Relaxed structures from a DFT study of CH2N adsorbed on Si-terminated IrSi(011) (axes b < a < c)

They can include metastable forms and reference structures, such as a clean host or a free molecule. Learned potentials proposed many of the starting structures, and made any amorphous part.

A slab (CH2Ir48NSi48), relaxed in rev-vdW-DF2 with the first 48 atoms held:
100
Lattice="13.176 0 0 -5.5698 11.9409 0 0 0 25" pbc="T T F"
Si 6.923 2.416 6
Si -0.296 2.818 6
Si 2.237 5.401 6
Si 8.194 5.803 6
Si -2.449 8.386 6
Si 3.507 8.788 6
Si 6.04 11.371 6
Si -1.179 11.774 6
Ir 0.398 0.6 6.788
Ir 4.62 2.107 6.788
Ir 8.888 3.585 6.788
Ir -0.066 5.092 6.788
Ir 4.201 6.571 6.788
Ir 8.423 8.078 6.788
Ir -0.485 9.556 6.788
Ir 3.737 11.063 6.788
Ir 6.696 0.194 7.05
Ir 10.963 1.672 7.05
Ir 2.009 3.179 7.05
Ir 6.277 4.657 7.05
Ir -2.677 6.164 7.05
Ir 1.59 7.643 7.05
Ir 5.812 9.15 7.05
Ir -3.096 10.628 7.05
Si 2.703 0.961 7.837
Si 8.66 1.364 7.837
Si 11.193 3.947 7.837
Si 3.973 4.349 7.837
Si 6.506 6.932 7.837
Si -0.713 7.334 7.837
Si 1.82 9.917 7.837
Si 7.777 10.319 7.837
Si 12.434 0.724 8.916
Si 5.215 1.126 8.916
Si 7.747 3.709 8.916
Si 0.528 4.111 8.916
Si 3.061 6.694 8.916
Si 9.018 7.096 8.916
Si -1.625 9.68 8.916
Si 4.331 10.082 8.916
Ir 10.131 0.415 9.704
Ir 1.222 1.894 9.704
Ir 5.444 3.401 9.704
Ir 9.712 4.879 9.704
Ir 0.758 6.386 9.704
Ir 5.025 7.864 9.704
Ir -3.929 9.371 9.704
Ir 0.339 10.849 9.704
Ir 7.525 1.5 9.911
Ir 2.834 4.483 9.9
Ir 7.108 5.956 9.911
Ir -1.852 7.493 9.899
Ir 2.423 8.943 9.915
Ir 6.636 10.456 9.908
Ir -2.263 11.923 9.907
Ir -1.344 3.028 10.021
Si 3.525 2.259 10.72
Si 9.503 2.644 10.747
Si -1.181 5.319 10.708
Si 4.81 5.631 10.735
Si 7.313 8.239 10.726
Si 2.623 11.226 10.735
Si -4.557 11.59 10.734
Si 0.134 8.618 10.751
Si 1.418 5.453 11.847
Si 0.078 2.025 11.869
Si 6.117 2.465 11.88
Si 8.561 5.082 11.873
Si 3.874 8.072 11.88
Si -3.259 8.425 11.873
Si -0.79 11.068 11.879
Si 5.231 11.415 11.886
Ir 2.134 3.204 12.519
Ir -2.53 6.197 12.531
Ir 6.829 0.25 12.58
Ir 10.929 1.789 12.615
Ir 6.254 4.807 12.578
Ir 1.563 7.775 12.602
Ir 5.94 9.194 12.564
Ir -3.102 10.766 12.572
Ir -0.518 4.181 12.716
Ir 4.179 1.309 12.785
Ir 8.341 2.851 12.79
Ir 3.644 5.826 12.789
Ir 7.977 7.27 12.772
Ir -1.034 8.835 12.801
Ir 3.284 10.255 12.778
Ir 7.468 11.777 12.801
Si 9.069 0.591 13.423
Si 1.85 1.004 13.419
Si 4.375 3.593 13.394
Si 10.303 4.015 13.428
Si 5.63 6.991 13.407
Si 8.199 9.542 13.412
Si 0.955 9.977 13.422
Si -0.357 6.632 13.468
N -0.058 5.178 14.492
C 0.378 4.8 15.626
H 0.555 3.738 15.831
H 0.582 5.538 16.412

A slab (CH2Ir48NSi48), relaxed in rev-vdW-DF2 with the first 48 atoms held:
100
Lattice="13.176 0 0 -5.5698 11.9409 0 0 0 25" pbc="T T F"
Si 6.923 2.416 6
Si -0.296 2.818 6
Si 2.237 5.401 6
Si 8.194 5.803 6
Si -2.449 8.386 6
Si 3.507 8.788 6
Si 6.04 11.371 6
Si -1.179 11.774 6
Ir 0.398 0.6 6.788
Ir 4.62 2.107 6.788
Ir 8.888 3.585 6.788
Ir -0.066 5.092 6.788
Ir 4.201 6.571 6.788
Ir 8.423 8.078 6.788
Ir -0.485 9.556 6.788
Ir 3.737 11.063 6.788
Ir 6.696 0.194 7.05
Ir 10.963 1.672 7.05
Ir 2.009 3.179 7.05
Ir 6.277 4.657 7.05
Ir -2.677 6.164 7.05
Ir 1.59 7.643 7.05
Ir 5.812 9.15 7.05
Ir -3.096 10.628 7.05
Si 2.703 0.961 7.837
Si 8.66 1.364 7.837
Si 11.193 3.947 7.837
Si 3.973 4.349 7.837
Si 6.506 6.932 7.837
Si -0.713 7.334 7.837
Si 1.82 9.917 7.837
Si 7.777 10.319 7.837
Si 12.434 0.724 8.916
Si 5.215 1.126 8.916
Si 7.747 3.709 8.916
Si 0.528 4.111 8.916
Si 3.061 6.694 8.916
Si 9.018 7.096 8.916
Si -1.625 9.68 8.916
Si 4.331 10.082 8.916
Ir 10.131 0.415 9.704
Ir 1.222 1.894 9.704
Ir 5.444 3.401 9.704
Ir 9.712 4.879 9.704
Ir 0.758 6.386 9.704
Ir 5.025 7.864 9.704
Ir -3.929 9.371 9.704
Ir 0.339 10.849 9.704
Ir 7.521 1.522 9.899
Ir -1.38 2.973 9.915
Ir 2.833 4.485 9.908
Ir 7.11 5.953 9.907
Ir -1.848 7.471 9.911
Ir 6.637 10.453 9.9
Ir -2.265 11.926 9.911
Ir 2.46 8.999 10.021
Si 3.51 2.268 10.726
Si -1.18 5.255 10.735
Si 4.816 5.62 10.734
Si 7.329 8.23 10.72
Si 0.13 8.615 10.747
Si 2.622 11.29 10.708
Si -4.563 11.602 10.735
Si 9.506 2.647 10.751
Si 5.222 11.423 11.847
Si 0.072 2.102 11.881
Si 6.114 2.454 11.873
Si 8.583 5.098 11.879
Si 1.428 5.445 11.886
Si 3.882 7.995 11.87
Si -3.256 8.435 11.88
Si -0.812 11.052 11.873
Ir 6.843 0.227 12.531
Ir 5.938 9.174 12.519
Ir 10.937 1.806 12.601
Ir 2.137 3.224 12.564
Ir 6.271 4.796 12.571
Ir -2.544 6.221 12.581
Ir 1.557 7.76 12.615
Ir -3.118 10.778 12.578
Ir 3.286 10.151 12.716
Ir 4.174 1.3 12.772
Ir 8.339 2.865 12.801
Ir -0.519 4.285 12.778
Ir 3.666 5.807 12.801
Ir 7.982 7.28 12.785
Ir -1.032 8.822 12.79
Ir 7.447 11.797 12.789
Si 1.828 1.021 13.408
Si 4.397 3.572 13.412
Si 10.329 4.006 13.422
Si -0.303 6.562 13.423
Si 5.654 6.974 13.42
Si 8.179 9.564 13.394
Si 0.93 9.986 13.428
Si 9.017 0.662 13.468
N 3.749 11.149 14.491
C 4.197 10.774 15.622
H 4.379 9.713 15.826
H 4.407 11.515 16.404

A slab (CH2Ir48NSi48), relaxed in rev-vdW-DF2 with the first 48 atoms held:
100
Lattice="13.176 0 0 -5.5698 11.9409 0 0 0 25" pbc="T T F"
Si 6.923 2.416 6
Si -0.296 2.818 6
Si 2.237 5.401 6
Si 8.194 5.803 6
Si -2.449 8.386 6
Si 3.507 8.788 6
Si 6.04 11.371 6
Si -1.179 11.774 6
Ir 0.398 0.6 6.788
Ir 4.62 2.107 6.788
Ir 8.888 3.585 6.788
Ir -0.066 5.092 6.788
Ir 4.201 6.571 6.788
Ir 8.423 8.078 6.788
Ir -0.485 9.556 6.788
Ir 3.737 11.063 6.788
Ir 6.696 0.194 7.05
Ir 10.963 1.672 7.05
Ir 2.009 3.179 7.05
Ir 6.277 4.657 7.05
Ir -2.677 6.164 7.05
Ir 1.59 7.643 7.05
Ir 5.812 9.15 7.05
Ir -3.096 10.628 7.05
Si 2.703 0.961 7.837
Si 8.66 1.364 7.837
Si 11.193 3.947 7.837
Si 3.973 4.349 7.837
Si 6.506 6.932 7.837
Si -0.713 7.334 7.837
Si 1.82 9.917 7.837
Si 7.777 10.319 7.837
Si 12.434 0.724 8.916
Si 5.215 1.126 8.916
Si 7.747 3.709 8.916
Si 0.528 4.111 8.916
Si 3.061 6.694 8.916
Si 9.018 7.096 8.916
Si -1.625 9.68 8.916
Si 4.331 10.082 8.916
Ir 10.131 0.415 9.704
Ir 1.222 1.894 9.704
Ir 5.444 3.401 9.704
Ir 9.712 4.879 9.704
Ir 0.758 6.386 9.704
Ir 5.025 7.864 9.704
Ir -3.929 9.371 9.704
Ir 0.339 10.849 9.704
Ir 7.517 1.502 9.903
Ir -1.373 2.977 9.89
Ir 2.837 4.49 9.913
Ir 7.115 5.962 9.909
Ir -1.847 7.473 9.914
Ir 2.425 8.942 9.906
Ir 6.64 10.463 9.91
Ir -2.258 11.934 9.911
Si 3.509 2.275 10.747
Si 9.503 2.651 10.718
Si 4.819 5.637 10.742
Si 7.318 8.244 10.742
Si 2.631 11.232 10.735
Si -4.555 11.609 10.738
Si -1.175 5.254 10.751
Si 0.131 8.623 10.753
Si 0.125 2.16 11.875
Si 6.138 2.497 11.878
Si 8.611 5.13 11.889
Si 1.459 5.495 11.888
Si 3.914 8.116 11.881
Si -3.218 8.472 11.885
Si -0.763 11.111 11.888
Si 5.223 11.474 11.918
Ir 10.994 1.871 12.506
Ir 6.873 0.289 12.566
Ir 2.168 3.283 12.607
Ir 6.304 4.839 12.576
Ir -2.522 6.256 12.605
Ir 1.609 7.831 12.599
Ir 5.972 9.25 12.58
Ir -3.076 10.818 12.582
Ir 4.204 1.356 12.807
Ir 8.374 2.854 12.765
Ir -0.479 4.342 12.816
Ir 3.7 5.877 12.808
Ir 8.012 7.325 12.805
Ir -0.989 8.874 12.818
Ir 3.318 10.3 12.762
Ir 7.484 11.848 12.796
Si 1.86 1.063 13.416
Si 4.426 3.639 13.414
Si 10.352 4.013 13.411
Si -0.27 6.626 13.412
Si 5.679 7.037 13.408
Si 8.221 9.614 13.401
Si 1 10.036 13.429
Si 9.104 0.653 13.613
N 9.317 0.596 15.337
H 5.674 11.781 15.658
C 10.285 0.225 16.063
H 10.206 0.276 17.162

A slab (CH2Ir48NSi48), relaxed in rev-vdW-DF2 with the first 48 atoms held:
100
Lattice="13.176 0 0 -5.5698 11.9409 0 0 0 25" pbc="T T F"
Si 6.923 2.416 6
Si -0.296 2.818 6
Si 2.237 5.401 6
Si 8.194 5.803 6
Si -2.449 8.386 6
Si 3.507 8.788 6
Si 6.04 11.371 6
Si -1.179 11.774 6
Ir 0.398 0.6 6.788
Ir 4.62 2.107 6.788
Ir 8.888 3.585 6.788
Ir -0.066 5.092 6.788
Ir 4.201 6.571 6.788
Ir 8.423 8.078 6.788
Ir -0.485 9.556 6.788
Ir 3.737 11.063 6.788
Ir 6.696 0.194 7.05
Ir 10.963 1.672 7.05
Ir 2.009 3.179 7.05
Ir 6.277 4.657 7.05
Ir -2.677 6.164 7.05
Ir 1.59 7.643 7.05
Ir 5.812 9.15 7.05
Ir -3.096 10.628 7.05
Si 2.703 0.961 7.837
Si 8.66 1.364 7.837
Si 11.193 3.947 7.837
Si 3.973 4.349 7.837
Si 6.506 6.932 7.837
Si -0.713 7.334 7.837
Si 1.82 9.917 7.837
Si 7.777 10.319 7.837
Si 12.434 0.724 8.916
Si 5.215 1.126 8.916
Si 7.747 3.709 8.916
Si 0.528 4.111 8.916
Si 3.061 6.694 8.916
Si 9.018 7.096 8.916
Si -1.625 9.68 8.916
Si 4.331 10.082 8.916
Ir 10.131 0.415 9.704
Ir 1.222 1.894 9.704
Ir 5.444 3.401 9.704
Ir 9.712 4.879 9.704
Ir 0.758 6.386 9.704
Ir 5.025 7.864 9.704
Ir -3.929 9.371 9.704
Ir 0.339 10.849 9.704
Ir 3.312 -0.001 9.915
Ir 7.522 1.508 9.911
Ir -1.372 2.982 9.915
Ir 2.838 4.489 9.919
Ir -1.849 7.476 9.912
Ir 2.428 8.951 9.913
Ir 6.639 10.463 9.913
Ir 7.114 5.968 9.991
Si 9.512 2.656 10.736
Si 4.83 5.63 10.746
Si 0.129 8.626 10.745
Si 2.627 11.234 10.745
Si 3.498 2.281 10.761
Si -1.176 5.264 10.752
Si 7.309 8.27 10.751
Si -4.55 11.612 10.753
Si 0.124 2.162 11.891
Si 6.123 2.536 11.868
Si 8.616 5.157 11.874
Si 1.457 5.49 11.883
Si 3.928 8.136 11.873
Si -3.225 8.493 11.886
Si -0.766 11.123 11.883
Si 5.263 11.478 11.883
Ir 6.854 0.32 12.594
Ir 10.991 1.866 12.596
Ir 2.145 3.282 12.64
Ir -2.518 6.285 12.607
Ir 1.625 7.833 12.575
Ir 5.963 9.273 12.609
Ir -3.063 10.832 12.609
Ir 6.355 4.826 12.699
Ir 4.208 1.379 12.809
Ir 8.397 2.901 12.789
Ir -0.488 4.355 12.819
Ir 3.708 5.862 12.777
Ir 7.997 7.348 12.804
Ir -0.983 8.875 12.814
Ir 3.319 10.325 12.809
Ir 7.499 11.852 12.813
Si 9.109 0.662 13.416
Si 1.866 1.071 13.436
Si 10.363 4.062 13.412
Si -0.259 6.638 13.416
Si 5.643 7.078 13.433
Si 8.23 9.62 13.418
Si 0.991 10.036 13.408
Si 4.337 3.647 13.547
N 5.747 4.057 14.576
C 6.296 3.912 15.714
H 7.314 4.277 15.894
H 5.754 3.422 16.534

A slab (CH2Ir48NSi48), relaxed in rev-vdW-DF2 with the first 48 atoms held:
100
Lattice="13.176 0 0 -5.5698 11.9409 0 0 0 25" pbc="T T F"
Si 6.923 2.416 6
Si -0.296 2.818 6
Si 2.237 5.401 6
Si 8.194 5.803 6
Si -2.449 8.386 6
Si 3.507 8.788 6
Si 6.04 11.371 6
Si -1.179 11.774 6
Ir 0.398 0.6 6.788
Ir 4.62 2.107 6.788
Ir 8.888 3.585 6.788
Ir -0.066 5.092 6.788
Ir 4.201 6.571 6.788
Ir 8.423 8.078 6.788
Ir -0.485 9.556 6.788
Ir 3.737 11.063 6.788
Ir 6.696 0.194 7.05
Ir 10.963 1.672 7.05
Ir 2.009 3.179 7.05
Ir 6.277 4.657 7.05
Ir -2.677 6.164 7.05
Ir 1.59 7.643 7.05
Ir 5.812 9.15 7.05
Ir -3.096 10.628 7.05
Si 2.703 0.961 7.837
Si 8.66 1.364 7.837
Si 11.193 3.947 7.837
Si 3.973 4.349 7.837
Si 6.506 6.932 7.837
Si -0.713 7.334 7.837
Si 1.82 9.917 7.837
Si 7.777 10.319 7.837
Si 12.434 0.724 8.916
Si 5.215 1.126 8.916
Si 7.747 3.709 8.916
Si 0.528 4.111 8.916
Si 3.061 6.694 8.916
Si 9.018 7.096 8.916
Si -1.625 9.68 8.916
Si 4.331 10.082 8.916
Ir 10.131 0.415 9.704
Ir 1.222 1.894 9.704
Ir 5.444 3.401 9.704
Ir 9.712 4.879 9.704
Ir 0.758 6.386 9.704
Ir 5.025 7.864 9.704
Ir -3.929 9.371 9.704
Ir 0.339 10.849 9.704
Ir 7.526 1.502 9.914
Ir -1.379 2.972 9.907
Ir 2.837 4.493 9.91
Ir 7.115 5.963 9.911
Ir -1.856 7.472 9.903
Ir 2.43 8.948 9.89
Ir 6.64 10.46 9.913
Ir -2.257 11.933 9.909
Si 3.515 2.274 10.742
Si -1.173 5.261 10.736
Si 4.819 5.639 10.738
Si 7.312 8.245 10.747
Si 0.13 8.622 10.718
Si -4.554 11.608 10.742
Si 9.504 2.653 10.753
Si 2.628 11.225 10.751
Si 0.111 2.146 11.881
Si 6.155 2.502 11.885
Si 8.611 5.141 11.888
Si 1.42 5.504 11.918
Si 3.929 8.131 11.875
Si -3.234 8.468 11.878
Si -0.762 11.101 11.889
Si 5.262 11.466 11.888
Ir 1.622 7.842 12.505
Ir 6.851 0.286 12.605
Ir 10.982 1.861 12.599
Ir 2.169 3.28 12.58
Ir 6.297 4.848 12.582
Ir -2.5 6.26 12.567
Ir 5.972 9.254 12.608
Ir -3.069 10.81 12.577
Ir 4.209 1.355 12.805
Ir 8.384 2.904 12.818
Ir -0.485 4.33 12.764
Ir 3.681 5.879 12.796
Ir 8.007 7.327 12.807
Ir -0.998 8.824 12.765
Ir 3.324 10.312 12.816
Ir 7.503 11.847 12.808
Si 9.103 0.655 13.412
Si 1.876 1.067 13.408
Si 4.418 3.644 13.401
Si 10.373 4.066 13.429
Si 5.664 7.034 13.416
Si 8.229 9.61 13.414
Si 0.979 9.984 13.411
Si -0.269 6.624 13.614
N -0.05 6.57 15.338
H 1.892 5.848 15.651
C 0.928 6.217 16.06
H 0.852 6.268 17.159
